Relaxed point defects in NaGa3Ag2Mg2S8 (P-4)

Each is one defect in a periodic cell, named by the atoms that it adds and removes. Nearby atoms may have rearranged, and its site needn't be the most stable one. Unless it was free, the lattice is the bulk crystal's, which may come from another functional.

One interstitial Mg atom (Ag8Ga12Mg9Na4S32, charge +1, atomic moments summing to 0.7 μB), loosely relaxed in r2SCAN:
65
Lattice="-11.6551 0 0 0 -11.6551 0 -5.8275 -5.8275 10.4347" pbc="T T T"
Na -11.546 -5.85 0.05
Ga -8.761 -2.92 0.1
S -9.951 -10.221 1.319
S -4.174 -10.203 1.268
S -1.741 -7.268 1.258
S -4.154 -4.343 1.269
S -7.503 -1.461 1.332
S -1.762 -1.467 1.265
S -7.602 -7.189 1.388
S -9.978 -4.291 1.456
Ga -8.79 -11.767 2.628
Ga -2.961 -11.663 2.553
Ag -11.813 -8.741 2.557
Ag -5.781 -8.731 2.55
Ga -2.948 -5.813 2.551
Ag -11.792 -2.885 2.597
Ag -5.771 -2.894 2.593
Mg -8.785 -8.711 2.745
Ga -8.599 -5.577 2.728
S -10.152 -13.018 3.916
S -4.279 -12.932 3.906
S -13.262 -10.372 3.868
S -4.286 -7.122 3.866
S -13.264 -4.543 3.893
S -7.536 -10.323 4.012
S -10.003 -7.125 4.075
S -7.295 -4.335 4.06
Mg -11.731 -11.7 5.178
Mg -5.814 -11.608 5.229
Mg -2.965 -8.768 5.156
Mg -5.782 -5.806 5.231
Mg -2.939 -2.915 5.209
Mg -8.737 -14.461 5.292
Mg -11.761 -5.844 5.253
Mg -8.971 -8.521 5.925
S -10.311 -4.297 6.411
S -12.979 -13.26 6.525
S -12.994 -7.511 6.491
S -4.531 -4.237 6.536
S -7.135 -13.126 6.562
S -10.486 -10.237 6.641
S -4.503 -10.081 6.552
S -7.008 -7.344 6.643
Ag -14.727 -5.999 7.645
Ga -11.634 -14.666 7.737
Ga -5.841 -14.524 7.823
Ag -14.57 -11.676 7.785
Ag -8.688 -5.713 7.753
Ag -8.777 -11.686 7.888
Ga -11.781 -8.838 7.905
Ga -5.779 -8.783 7.931
S -13.055 -16.072 8.792
S -10.11 -7.621 8.921
S -7.301 -15.744 9.116
S -15.99 -13.397 9.088
S -10.234 -13.448 9.087
S -7.278 -10.008 9.142
S -13.206 -10.007 9.225
S -15.999 -7.554 9.202
Ga -14.342 -14.661 10.104
Na -11.585 -5.945 10.338
Ga -8.771 -14.583 10.411
Na -11.64 -11.727 10.424
Ga -8.747 -8.77 10.382
Na -5.867 -5.822 10.408

One interstitial Ga atom (Ag8Ga13Mg8Na4S32, charge +3), relaxed in r2SCAN:
65
Lattice="-11.6551 0 0 0 -11.6551 0 -5.8275 -5.8275 10.4347" pbc="T T T"
Ga -8.707 -8.714 0.041
Ga -2.959 -2.986 0.067
Na -11.581 -11.578 0.241
S -1.737 -7.223 1.185
S -7.374 -1.533 1.191
S -4.147 -10.18 1.267
S -7.482 -7.333 1.347
S -9.925 -4.367 1.251
S -4.187 -4.375 1.32
S -1.757 -1.501 1.257
S -9.863 -10.098 1.679
Ga -8.605 -11.91 2.545
Ga -2.986 -11.682 2.527
Ga -8.68 -5.798 2.495
Ag -11.696 -2.964 2.519
Ag -5.804 -8.797 2.606
Ga -2.927 -5.841 2.557
Ag -12.007 -8.576 2.73
Ag -5.822 -2.942 2.684
S -10.031 -13.119 3.829
S -4.253 -7.166 3.845
S -13.233 -4.528 3.845
S -4.31 -12.924 3.897
S -13.236 -10.435 3.859
S -7.431 -10.388 3.898
Ga -9.448 -9.275 3.944
S -10.091 -7.121 3.851
S -7.415 -4.542 3.888
Mg -11.716 -11.9 5.062
Mg -2.976 -8.817 5.137
Mg -5.755 -5.781 5.126
Mg -11.741 -5.829 5.223
Mg -2.951 -2.927 5.166
Mg -5.817 -11.671 5.335
Mg -8.752 -3.019 5.277
S -10.363 -10.054 6.117
S -12.986 -13.292 6.528
S -7.118 -13.302 6.541
S -13.089 -7.401 6.459
S -6.968 -7.338 6.541
S -4.507 -4.264 6.525
S -4.49 -10.101 6.598
S -10.401 -4.352 6.574
Mg -8.695 -8.733 7.275
Ag -8.831 -11.797 7.633
Ga -11.875 -8.776 7.722
Ag -8.546 -5.656 7.685
Ag -14.649 -11.817 7.789
Ag -14.616 -5.814 7.827
Ga -11.711 -14.628 7.868
Ga -5.805 -14.629 7.882
Ga -5.651 -8.641 7.885
S -10.17 -7.711 8.9
S -13.168 -10.065 9.021
S -7.383 -9.911 8.967
S -10.193 -13.395 9.054
S -13.182 -15.819 9.178
S -7.239 -15.81 9.211
S -16.029 -13.42 9.203
S -15.962 -7.472 9.254
Na -11.515 -5.862 10.225
Na -5.841 -11.584 10.306
Ga -8.753 -14.578 10.394
Na -11.648 -11.701 10.387
Ga -14.504 -8.794 10.399

One interstitial Ga atom (Ag8Ga13Mg8Na4S32, charge +1), relaxed in r2SCAN:
65
Lattice="-11.6551 0 0 0 -11.6551 0 -5.8275 -5.8275 10.4347" pbc="T T T"
Ga -2.926 -2.885 0.043
Na -11.661 -11.684 0.094
S -9.735 -10.217 1.141
S -1.752 -7.148 1.13
S -7.422 -7.282 1.229
S -7.392 -1.489 1.248
S -9.863 -4.3 1.334
S -4.17 -4.331 1.295
S -4.08 -10.13 1.356
S -1.733 -1.481 1.402
Ga -8.587 -11.712 2.522
Ga -8.605 -5.795 2.504
Ga -3.057 -11.761 2.629
Ag -5.83 -8.711 2.633
Ga -2.95 -5.76 2.564
Ag -5.854 -2.964 2.622
Ag -11.621 -2.928 2.627
Ag -13.115 -8.81 2.753
Ga -10.629 -9.436 3.279
S -10.003 -12.951 3.821
S -4.375 -13.047 3.932
S -7.368 -10.328 3.899
S -9.913 -7.114 3.864
S -4.207 -7.145 3.899
S -13.205 -4.529 3.87
S -7.323 -4.549 3.9
S -13.554 -10.585 4.243
Mg -11.606 -5.853 5.132
Mg -14.534 -14.563 5.216
Mg -11.495 -11.594 5.192
Mg -5.769 -5.838 5.229
Mg -8.68 -2.923 5.165
Mg -5.841 -11.65 5.268
Mg -8.621 -8.732 5.371
Mg -14.681 -8.697 5.457
S -12.855 -13.207 6.439
S -10.288 -4.294 6.437
S -12.878 -7.397 6.504
S -4.477 -4.262 6.531
S -7.129 -13.245 6.559
S -10.265 -10.079 6.647
S -7.059 -7.353 6.617
S -4.589 -10.111 6.665
Ga -11.594 -14.596 7.725
Ag -14.477 -11.696 7.729
Ag -14.534 -5.862 7.736
Ga -5.788 -14.584 7.838
Ag -8.722 -5.788 7.803
Ag -8.628 -11.642 7.873
Ga -11.605 -8.711 7.892
Ga -5.824 -8.716 7.97
S -13.073 -15.772 8.988
S -10.147 -13.397 9.023
S -7.241 -15.8 9.142
S -15.944 -13.354 9.061
S -13.136 -9.926 9.064
S -10.136 -7.485 9.14
S -7.288 -9.925 9.228
S -15.96 -7.485 9.153
Ga -8.749 -14.593 10.327
Ga -14.425 -14.506 10.292
Na -11.589 -11.635 10.277
Na -11.598 -17.38 10.394
Na -17.318 -11.612 10.399
Ga -14.51 -8.715 10.416

One interstitial Ga atom (Ag8Ga13Mg8Na4S32, charge +2, atomic moments summing to 0.7 μB), loosely relaxed in r2SCAN:
65
Lattice="-11.6551 0 0 0 -11.6551 0 -5.8275 -5.8275 10.4347" pbc="T T T"
Ga -8.731 -2.973 0.017
Ga -2.936 -2.948 0.077
Na -11.633 -11.624 0.151
S -1.719 -7.241 1.202
S -7.376 -1.561 1.196
S -4.145 -10.186 1.292
S -7.51 -7.318 1.289
S -9.981 -4.367 1.301
S -4.149 -4.375 1.313
S -1.738 -1.503 1.317
S -9.84 -10.162 1.407
Ga -8.589 -11.83 2.468
Ga -8.716 -5.832 2.507
Ga -2.976 -11.673 2.558
Ag -5.846 -8.769 2.588
Ga -2.913 -5.847 2.566
Ag -11.688 -2.95 2.615
Ag -11.914 -8.591 2.698
Ag -5.791 -2.945 2.678
S -10.012 -13.033 3.802
S -7.423 -10.372 3.846
S -4.251 -7.172 3.843
S -4.292 -12.937 3.914
S -13.238 -10.399 3.864
Ga -9.661 -9.451 3.948
S -10.061 -7.117 3.894
S -13.239 -4.549 3.884
S -7.403 -4.544 3.852
Mg -11.67 -11.805 5.072
Mg -5.775 -5.794 5.112
Mg -2.948 -8.787 5.171
Mg -11.708 -5.863 5.22
Mg -8.734 -2.974 5.201
Mg -2.938 -2.931 5.189
Mg -5.854 -11.646 5.266
S -12.949 -13.271 6.483
S -7.13 -13.273 6.527
S -10.473 -10.182 6.516
S -13.026 -7.436 6.516
S -10.368 -4.312 6.507
S -4.525 -4.272 6.51
S -4.505 -10.097 6.563
S -6.978 -7.334 6.553
Mg -8.728 -8.73 7.273
Ag -14.603 -11.779 7.735
Ag -8.821 -11.827 7.722
Ag -8.581 -5.651 7.679
Ga -11.677 -14.618 7.82
Ag -14.602 -5.827 7.776
Ga -5.81 -14.605 7.854
Ga -11.86 -8.833 7.852
Ga -5.651 -8.645 7.877
S -7.364 -9.882 8.984
S -10.151 -7.652 8.966
S -13.155 -15.811 9.089
S -16.007 -13.392 9.127
S -10.202 -13.432 9.101
S -13.226 -10.073 9.116
S -7.25 -15.791 9.181
S -15.951 -7.476 9.228
Na -5.836 -11.601 10.29
Na -11.558 -5.832 10.262
Ga -14.528 -14.562 10.399
Ga -8.748 -14.597 10.418
Na -11.629 -11.692 10.395

S in place of one Na atom (Ag8Ga12Mg8Na3S33, charge +1), loosely relaxed in r2SCAN:
64
Lattice="-11.6551 0 0 0 -11.6551 0 -5.8275 -5.8275 10.4347" pbc="T T T"
Na -5.849 -11.666 0.025
Ga -2.932 -2.918 0.039
Ga -2.985 -8.726 0.224
S -10.097 -10.014 1.193
S -1.684 -1.417 1.185
S -7.525 -7.319 1.293
S -9.982 -4.387 1.332
S -7.601 -1.498 1.277
S -4.151 -10.224 1.401
S -1.726 -7.268 1.383
S -4.153 -4.348 1.353
Ag -11.781 -2.919 2.503
Ga -8.836 -11.805 2.586
Ga -2.869 -11.741 2.582
Ag -5.858 -8.739 2.637
Ga -8.751 -5.844 2.568
Ag -5.871 -2.898 2.624
Ga -2.953 -5.79 2.65
Ag -11.78 -8.68 2.79
S -7.536 -10.371 3.792
S -10.189 -13.033 3.885
S -4.254 -12.995 3.901
S -13.239 -10.396 3.93
S -10.073 -7.165 3.898
S -4.279 -7.151 3.919
S -7.403 -4.551 3.882
S -13.202 -4.526 3.926
Mg -5.893 -11.669 5.127
Mg -14.536 -14.571 5.229
Mg -2.942 -8.774 5.238
Mg -11.641 -5.862 5.235
Mg -5.855 -5.854 5.222
Mg -8.772 -2.972 5.184
Mg -11.66 -11.662 5.256
Mg -8.76 -8.753 5.262
S -7.163 -13.264 6.501
S -4.617 -10.103 6.487
S -12.956 -7.439 6.532
S -4.5 -4.29 6.509
S -12.915 -13.259 6.577
S -10.349 -10.112 6.567
S -7.152 -7.394 6.575
S -10.287 -4.338 6.596
Ga -5.71 -14.498 7.741
Ag -14.527 -11.551 7.687
Ag -8.712 -11.653 7.795
Ag -14.586 -5.899 7.779
Ga -11.617 -14.63 7.866
Ga -11.655 -8.753 7.88
Ga -5.863 -8.767 7.888
Ag -8.666 -5.821 7.92
S -15.967 -13.256 9.021
S -13.152 -15.808 9.101
S -10.049 -13.469 9.101
S -13.108 -9.999 9.14
S -7.345 -9.97 9.14
S -15.993 -7.613 9.128
S -10.194 -7.539 9.145
S -7.069 -15.68 9.32
S -17.106 -16.793 10.151
Ga -14.517 -14.45 10.285
Na -11.566 -11.725 10.379
Na -5.858 -11.674 10.425
Ga -14.598 -8.837 10.418

S in place of one Na atom (Ag8Ga12Mg8Na3S33, charge +3), loosely relaxed in r2SCAN:
64
Lattice="-11.6551 0 0 0 -11.6551 0 -5.8275 -5.8275 10.4347" pbc="T T T"
Ga -8.595 -8.709 0
Na -5.814 -0.055 0.088
Ga -3.026 -8.76 0.206
S -0.604 -11.401 0.39
S -9.838 -10.166 1.241
S -1.813 -1.291 1.183
S -7.448 -7.25 1.311
S -10.021 -4.344 1.274
S -4.068 -4.287 1.296
S -7.573 -1.514 1.319
S -1.673 -7.363 1.361
S -4.235 -10.163 1.486
Ag -11.541 -8.826 2.508
Ga -8.754 -5.798 2.507
Ag -11.691 -2.803 2.542
Ga -8.74 -11.684 2.593
Ga -2.871 -5.789 2.572
Ag -5.859 -2.922 2.553
Ga -2.995 -11.54 2.791
Ag -5.909 -8.682 2.773
S -10.086 -7.165 3.813
S -13.166 -4.459 3.834
S -7.419 -4.504 3.847
S -10.108 -12.96 3.899
S -4.253 -13.02 3.942
S -7.392 -10.412 3.942
S -4.229 -7.079 3.876
S -13.173 -10.307 3.952
Mg -8.752 -8.765 5.2
Mg -14.57 -8.696 5.227
Mg -11.642 -5.834 5.161
Mg -5.853 -5.806 5.157
Mg -8.744 -2.923 5.195
Mg -11.64 -11.672 5.268
Mg -5.839 -11.723 5.31
Mg -14.514 -2.95 5.264
S -4.511 -10.072 6.532
S -7.136 -7.382 6.482
S -10.313 -4.299 6.513
S -12.933 -13.242 6.59
S -10.343 -10.094 6.591
S -12.979 -7.342 6.557
S -4.46 -4.374 6.568
S -7.116 -13.357 6.703
Ag -8.766 -5.899 7.694
Ga -11.611 -14.62 7.834
Ag -8.731 -11.669 7.837
Ag -14.562 -11.648 7.78
Ga -11.709 -8.74 7.84
Ga -5.803 -8.685 7.791
Ga -5.621 -14.631 7.861
Ag -14.524 -5.882 7.986
S -13.045 -15.81 9.138
S -10.077 -13.454 9.104
S -13.19 -9.927 9.099
S -7.263 -9.942 9.051
S -16.084 -7.451 9.146
S -10.211 -7.507 9.073
S -15.941 -13.384 9.152
S -7.37 -16.048 9.359
Ga -8.806 -8.82 10.225
Na -11.584 -11.621 10.323
Na -5.856 -11.703 10.392
Ga -14.635 -8.735 10.417

S in place of one Na atom (Ag8Ga12Mg8Na3S33, charge -1), relaxed in r2SCAN:
64
Lattice="-11.6551 0 0 0 -11.6551 0 -5.8275 -5.8275 10.4347" pbc="T T T"
Na -5.742 -11.656 0.022
S -10.024 -10.265 1.144
S -1.288 -12.05 1.157
S -9.832 -4.428 1.232
S -4.195 -9.942 1.296
S -7.514 -7.354 1.31
S -1.678 -7.302 1.315
S -4.225 -4.558 1.276
S -7.524 -1.471 1.308
S -1.736 -2.34 1.592
Ga -8.809 -11.634 2.495
Ag -11.552 -8.785 2.542
Ga -2.819 -11.217 2.587
Ga -2.932 -5.907 2.601
Ga -8.656 -5.843 2.569
Ag -5.696 -2.848 2.552
Ag -5.883 -8.687 2.736
Ag -11.34 -3.243 2.815
S -4.129 -12.767 3.753
S -10.108 -12.938 3.89
S -7.451 -10.361 3.872
S -10.038 -7.126 3.876
S -7.339 -4.484 3.853
S -4.278 -7.126 3.982
S -13.248 -4.637 3.976
S -13.223 -10.044 4.088
Mg -5.761 -11.589 5.138
Mg -2.896 -2.84 5.084
Mg -11.691 -11.587 5.164
Mg -8.707 -8.72 5.221
Mg -11.593 -5.855 5.24
Mg -8.717 -2.892 5.17
Mg -5.826 -5.765 5.256
Mg -14.562 -8.552 5.445
S -7.032 -13.238 6.412
S -12.942 -13.215 6.48
S -10.373 -10.03 6.495
S -10.288 -4.265 6.525
S -4.467 -4.187 6.493
S -4.525 -10.023 6.563
S -7.129 -7.358 6.551
S -12.914 -7.237 6.716
Ag -8.769 -11.744 7.523
Ag -14.556 -11.647 7.75
Ga -11.644 -14.58 7.804
Ga -5.792 -14.545 7.849
Ga -11.609 -8.693 7.887
Ga -5.844 -8.707 7.902
Ag -8.643 -5.751 7.901
Ag -14.748 -5.816 7.952
S -7.333 -10.122 8.914
S -10.132 -13.33 8.993
S -13.098 -15.769 9.112
S -15.96 -13.322 9.1
S -13.161 -9.882 9.068
S -7.177 -15.75 9.187
S -10.072 -7.589 9.179
S -16.19 -7.459 9.293
Na -11.766 -11.74 10.263
Ga -8.75 -9.054 10.331
Ga -14.586 -14.598 10.43
Ga -8.7 -14.512 10.35
Na -5.826 -11.635 10.423
Ga -14.593 -8.663 10.388

S in place of one Na atom (Ag8Ga12Mg8Na3S33, charge +2, atomic moments summing to 0.7 μB), loosely relaxed in r2SCAN:
64
Lattice="-11.6551 0 0 0 -11.6551 0 -5.8275 -5.8275 10.4347" pbc="T T T"
Ga -8.607 -8.722 0.005
Na -5.81 -0.046 0.076
Ga -3.019 -8.748 0.197
S -0.624 -11.389 0.379
S -9.851 -10.163 1.25
S -1.826 -1.293 1.182
S -7.459 -7.246 1.296
S -10.001 -4.348 1.286
S -4.063 -4.281 1.307
S -7.56 -1.506 1.316
S -1.675 -7.346 1.357
S -4.235 -10.153 1.469
Ag -11.552 -8.812 2.537
Ga -8.748 -5.807 2.528
Ag -11.691 -2.813 2.535
Ga -8.737 -11.676 2.583
Ga -2.876 -5.799 2.578
Ag -5.849 -2.915 2.574
Ga -3.003 -11.54 2.767
Ag -5.934 -8.676 2.761
S -10.075 -7.155 3.843
S -13.168 -4.46 3.835
S -10.108 -12.962 3.885
S -4.248 -13.015 3.946
S -13.185 -10.314 3.946
S -4.233 -7.085 3.884
S -7.406 -4.509 3.857
S -7.397 -10.417 3.952
Mg -8.745 -8.763 5.205
Mg -2.922 -8.705 5.225
Mg -11.638 -5.829 5.167
Mg -5.848 -5.815 5.166
Mg -8.745 -2.927 5.184
Mg -11.643 -11.675 5.254
Mg -5.844 -11.725 5.308
Mg -14.51 -2.945 5.264
S -4.515 -10.081 6.531
S -12.973 -7.355 6.539
S -7.126 -7.389 6.492
S -10.315 -4.289 6.516
S -12.928 -13.242 6.586
S -10.349 -10.095 6.567
S -4.452 -4.371 6.56
S -7.121 -13.366 6.679
Ag -8.773 -5.902 7.694
Ga -11.608 -14.612 7.85
Ga -5.628 -14.63 7.845
Ag -14.567 -11.654 7.788
Ag -8.734 -11.663 7.813
Ga -11.706 -8.749 7.829
Ga -5.795 -8.693 7.809
Ag -14.519 -5.894 7.963
S -13.053 -15.807 9.136
S -10.083 -13.435 9.115
S -7.263 -9.95 9.062
S -13.178 -9.933 9.105
S -10.215 -7.521 9.073
S -15.953 -13.395 9.153
S -16.068 -7.467 9.161
S -7.38 -16.02 9.348
Ga -8.799 -8.821 10.232
Na -11.579 -11.618 10.344
Na -5.844 -11.696 10.399
Ga -14.617 -8.738 10.425

S in place of one Ag atom (Ag7Ga12Mg8Na4S33, charge +1), loosely relaxed in r2SCAN:
64
Lattice="-11.6551 0 0 0 -11.6551 0 -5.8275 -5.8275 10.4347" pbc="T T T"
Ga -8.683 -8.67 0.019
Ga -2.846 -2.972 0.005
Na -11.563 -11.602 0.115
Na -11.695 -5.965 0.382
S -4.289 -10.266 1.202
S -9.791 -10.138 1.329
S -7.427 -7.233 1.281
S -4.065 -4.414 1.329
S -9.872 -4.326 1.305
S -7.428 -1.504 1.284
S -1.689 -1.485 1.314
S -1.991 -7.565 1.492
Ga -3.102 -11.775 2.42
Ga -8.605 -11.634 2.518
S -12.494 -8.949 2.51
Ag -5.829 -8.715 2.608
Ga -8.648 -5.788 2.591
Ag -5.779 -2.957 2.62
Ag -11.577 -2.906 2.583
Ga -3.009 -5.741 2.816
S -10.031 -12.904 3.823
S -13.524 -10.257 3.825
S -10.004 -7.098 3.806
S -4.261 -12.992 3.915
S -7.305 -10.355 3.903
S -13.158 -4.506 3.927
S -7.337 -4.473 3.924
S -4.337 -7.109 4.015
Mg -11.583 -11.587 5.11
Mg -8.697 -8.706 5.119
Mg -8.713 -14.515 5.188
Mg -11.528 -5.852 5.173
Mg -14.527 -14.557 5.255
Mg -5.804 -11.654 5.256
Mg -5.899 -5.788 5.354
Mg -14.67 -8.573 5.475
S -12.926 -13.107 6.444
S -10.327 -10.046 6.46
S -10.32 -4.219 6.499
S -7.117 -13.209 6.565
S -4.514 -10.107 6.607
S -7.135 -7.461 6.602
S -12.876 -7.332 6.563
S -4.505 -4.215 6.57
Ag -8.694 -11.553 7.74
Ga -11.643 -14.5 7.755
Ag -14.587 -11.723 7.842
Ga -11.607 -8.753 7.846
Ag -14.576 -5.825 7.8
Ag -8.765 -5.839 7.758
Ga -5.806 -14.526 7.89
Ga -5.822 -8.783 7.942
S -13.16 -15.647 8.999
S -10.122 -13.342 9.033
S -7.267 -15.843 9.11
S -13.125 -9.942 9.059
S -10.097 -7.601 9.126
S -15.992 -7.514 9.139
S -16.054 -13.304 9.216
S -7.215 -10.064 9.241
Na -11.775 -5.871 10.133
Ga -8.886 -14.783 10.242
Na -11.598 -11.622 10.338
Ga -14.519 -8.724 10.417

S in place of one Mg atom (Ag8Ga12Mg7Na4S33, charge +2), loosely relaxed in r2SCAN:
64
Lattice="-11.6551 0 0 0 -11.6551 0 -5.8275 -5.8275 10.4347" pbc="T T T"
Ga -2.861 -8.758 0.049
Na -0.066 -5.865 0.041
Ga -8.754 -2.912 0.016
Na -5.844 -5.824 0.059
S -9.956 -10.155 1.213
S -7.538 -7.336 1.323
S -9.945 -4.394 1.283
S -4.1 -4.37 1.333
S -7.524 -1.459 1.31
S -1.666 -1.548 1.27
S -4.049 -10.169 1.44
S -1.674 -7.386 1.441
Ga -2.971 -11.859 2.488
Ga -8.754 -11.596 2.503
Ag -11.573 -8.776 2.641
Ga -8.744 -5.85 2.58
Ga -2.915 -5.847 2.618
Ag -11.672 -3.07 2.558
Ag -5.849 -2.957 2.58
Ag -5.867 -8.748 2.674
S -10.158 -13.014 3.692
S -4.291 -12.992 3.904
S -7.462 -10.348 3.899
S -10.086 -7.133 3.928
S -4.276 -7.142 3.918
S -13.227 -4.537 3.939
S -7.404 -4.528 3.873
S -13.111 -10.553 3.974
Mg -8.733 -2.883 5.14
S -11.848 -11.697 5.222
Mg -5.871 -11.642 5.187
Mg -11.642 -5.822 5.245
Mg -5.859 -5.827 5.223
Mg -2.989 -2.975 5.171
Mg -14.614 -8.668 5.317
Mg -8.742 -8.719 5.252
S -7.16 -13.214 6.503
S -12.983 -13.037 6.515
S -4.557 -10.08 6.503
S -4.552 -4.259 6.544
S -10.336 -4.19 6.502
S -12.938 -7.403 6.556
S -7.153 -7.371 6.575
S -10.319 -10.059 6.689
Ga -5.863 -14.553 7.83
Ag -8.687 -11.628 7.798
Ag -14.598 -5.852 7.755
Ag -8.779 -5.808 7.824
Ga -11.501 -14.523 7.901
Ag -14.664 -11.564 7.872
Ga -11.687 -8.711 7.944
Ga -5.835 -8.725 7.855
S -13.18 -15.64 8.939
S -7.321 -15.767 9.112
S -16.033 -13.309 9.067
S -7.303 -9.958 9.111
S -15.986 -7.544 9.106
S -10.116 -13.313 9.2
S -13.142 -9.959 9.16
S -10.2 -7.497 9.175
Na -11.7 -17.322 10.407
Ga -14.583 -14.496 10.38
Ga -8.761 -8.78 10.414
Na -5.839 -5.842 10.372

S in place of one Mg atom (Ag8Ga12Mg7Na4S33, charge -2), loosely relaxed in r2SCAN:
64
Lattice="-11.6551 0 0 0 -11.6551 0 -5.8275 -5.8275 10.4347" pbc="T T T"
Ga -2.916 -8.815 0.035
Ga -2.889 -2.987 0.007
Na -11.663 -11.687 0.132
Ga -8.704 -8.656 0.051
Na -11.58 -5.878 0.326
S -9.82 -4.119 1.199
S -9.859 -10.185 1.288
S -4.151 -10.236 1.34
S -7.384 -7.244 1.288
S -4.102 -4.431 1.32
S -7.438 -1.404 1.275
S -1.728 -7.451 1.418
S -1.739 -1.545 1.386
Ga -8.526 -5.588 2.392
Ag -5.808 -2.924 2.545
Ga -2.998 -11.744 2.623
Ga -8.615 -11.613 2.633
Ga -2.905 -5.891 2.637
Ag -11.704 -9.186 2.704
Ag -5.852 -8.823 2.73
Ag -11.642 -2.984 2.67
S -10.46 -6.468 3.045
S -10.046 -12.973 3.878
S -4.315 -13.043 3.944
S -7.302 -4.483 3.936
S -13.369 -10.496 4.02
S -7.374 -10.371 3.966
S -4.267 -7.159 3.958
S -13.241 -4.575 3.971
S -10.233 -8 4.49
Mg -11.609 -11.678 5.239
Mg -5.855 -11.655 5.24
Mg -11.599 -6.047 5.206
Mg -14.565 -2.945 5.244
Mg -8.743 -2.929 5.24
Mg -14.592 -8.756 5.309
Mg -5.84 -5.894 5.329
S -12.929 -13.271 6.546
S -7.129 -7.473 6.533
S -10.344 -4.357 6.511
S -7.142 -13.24 6.595
S -10.385 -10.166 6.595
S -4.525 -10.123 6.605
S -4.549 -4.223 6.567
S -13.034 -7.382 6.654
Ag -8.664 -5.914 7.748
Ga -11.613 -14.63 7.833
Ag -14.526 -11.676 7.819
Ag -8.678 -11.541 7.818
Ga -11.629 -8.802 7.82
Ag -14.575 -5.723 7.828
Ga -5.833 -14.558 7.924
Ga -5.851 -8.707 7.857
S -13.129 -15.728 9.147
S -10.092 -13.444 9.066
S -13.146 -9.914 9.124
S -10.128 -7.608 9.123
S -16.024 -7.427 9.082
S -7.281 -15.831 9.165
S -16.01 -13.313 9.177
S -7.184 -10.004 9.251
Na -11.561 -11.649 10.232
Ga -14.504 -8.549 10.324
Na -11.595 -5.825 10.298

S in place of one Mg atom (Ag8Ga12Mg7Na4S33, charge -4), loosely relaxed in r2SCAN:
64
Lattice="-11.6551 0 0 0 -11.6551 0 -5.8275 -5.8275 10.4347" pbc="T T T"
Ga -8.466 -3.024 0.109
Na -5.8 -5.891 0.201
Na -11.544 -5.883 0.453
S -9.897 -10.375 1.167
S -7.267 -1.425 1.208
S -4.198 -10.181 1.3
S -7.586 -7.379 1.316
S -4.132 -4.256 1.349
S -1.676 -1.479 1.286
S -1.944 -7.28 1.353
S -9.661 -4.333 1.416
Ga -8.597 -11.764 2.523
Ga -2.919 -11.639 2.512
Ag -11.612 -3.086 2.519
Ag -11.371 -9.09 2.726
Ag -5.93 -8.765 2.722
Ga -3.019 -5.781 2.67
Ag -5.78 -2.812 2.723
Ga -8.727 -6.141 3.018
S -10.941 -6.706 3.05
S -10.071 -13.024 3.801
S -4.205 -12.884 3.937
S -7.398 -10.497 3.852
S -13.249 -10.341 3.858
S -7.317 -4.347 3.924
S -4.38 -7.067 4.002
S -13.341 -4.446 3.971
S -8.116 -7.422 4.787
Mg -11.614 -11.676 5.123
Mg -8.731 -14.559 5.225
Mg -5.865 -11.638 5.204
Mg -2.96 -8.701 5.179
Mg -11.665 -5.903 5.15
Mg -3.018 -14.554 5.28
Mg -6.21 -5.989 5.407
S -10.358 -10.138 6.412
S -12.998 -13.182 6.461
S -4.57 -10.029 6.537
S -12.966 -7.459 6.543
S -10.386 -4.29 6.508
S -7.149 -13.173 6.58
S -4.621 -4.219 6.557
Ag -9.12 -6.785 6.928
S -6.641 -6.791 7.687
Ga -11.702 -14.551 7.752
Ag -14.649 -11.659 7.797
Ag -8.776 -11.548 7.757
Ga -11.646 -8.946 7.764
Ag -14.68 -5.868 7.752
Ga -5.897 -14.545 7.928
Ga -5.69 -8.722 8.084
S -13.206 -15.746 8.997
S -10.286 -13.311 9.046
S -10.178 -7.681 9.032
S -13.038 -10.139 9.106
S -7.407 -15.666 9.189
S -16.057 -13.32 9.177
S -7.179 -10.083 9.251
S -15.687 -7.668 9.276
Na -5.844 -5.92 10.137
Na -11.548 -5.756 10.13
Ga -14.594 -14.585 10.432
Ga -8.871 -14.489 10.416
Ga -8.676 -8.786 10.39

S in place of one Mg atom (Ag8Ga12Mg7Na4S33, charge +3, atomic moments summing to 0.7 μB), loosely relaxed in r2SCAN:
64
Lattice="-11.6551 0 0 0 -11.6551 0 -5.8275 -5.8275 10.4347" pbc="T T T"
Na -0.052 -5.858 0.033
Ga -8.769 -2.913 0.019
Ga -2.835 -8.759 0.061
Na -5.85 -5.833 0.09
S -9.962 -10.155 1.186
S -7.549 -7.343 1.344
S -9.95 -4.391 1.333
S -4.099 -4.369 1.331
S -1.657 -1.559 1.277
S -7.519 -1.465 1.291
S -1.65 -7.383 1.442
S -4.044 -10.162 1.454
Ga -2.982 -11.873 2.477
Ga -8.746 -11.588 2.46
Ag -11.568 -8.795 2.645
Ga -8.744 -5.873 2.624
Ga -2.912 -5.854 2.603
Ag -11.642 -3.058 2.587
Ag -5.854 -2.954 2.558
Ag -5.877 -8.757 2.682
S -10.137 -13.039 3.645
S -4.297 -13.003 3.893
S -7.485 -10.355 3.893
S -4.279 -7.136 3.902
S -13.216 -4.537 3.919
S -7.388 -4.532 3.87
S -13.109 -10.542 3.981
S -10.102 -7.151 3.952
Mg -8.702 -2.887 5.138
S -11.849 -11.654 5.22
Mg -5.873 -11.643 5.173
Mg -5.853 -5.83 5.228
Mg -2.99 -2.978 5.158
Mg -8.767 -8.743 5.27
Mg -2.975 -8.645 5.321
Mg -11.646 -5.82 5.261
S -7.157 -13.201 6.515
S -12.922 -12.938 6.496
S -4.565 -10.076 6.487
S -4.544 -4.259 6.547
S -10.324 -4.178 6.492
S -12.947 -7.404 6.573
S -7.167 -7.381 6.564
S -10.369 -10.123 6.741
Ga -5.854 -14.55 7.83
Ag -14.676 -11.558 7.847
Ag -8.685 -11.617 7.803
Ga -5.842 -8.725 7.835
Ag -14.616 -5.862 7.769
Ag -8.775 -5.805 7.813
Ga -11.448 -14.532 7.929
Ga -11.734 -8.713 7.982
S -13.177 -15.61 8.904
S -7.322 -15.763 9.1
S -16.019 -13.296 9.054
S -7.315 -9.965 9.094
S -16.006 -7.555 9.112
S -10.097 -13.303 9.228
S -13.167 -9.986 9.187
S -10.197 -7.509 9.158
Na -11.701 -17.308 10.392
Ga -14.579 -14.49 10.372
Ga -8.766 -8.783 10.415
Na -5.855 -5.839 10.359
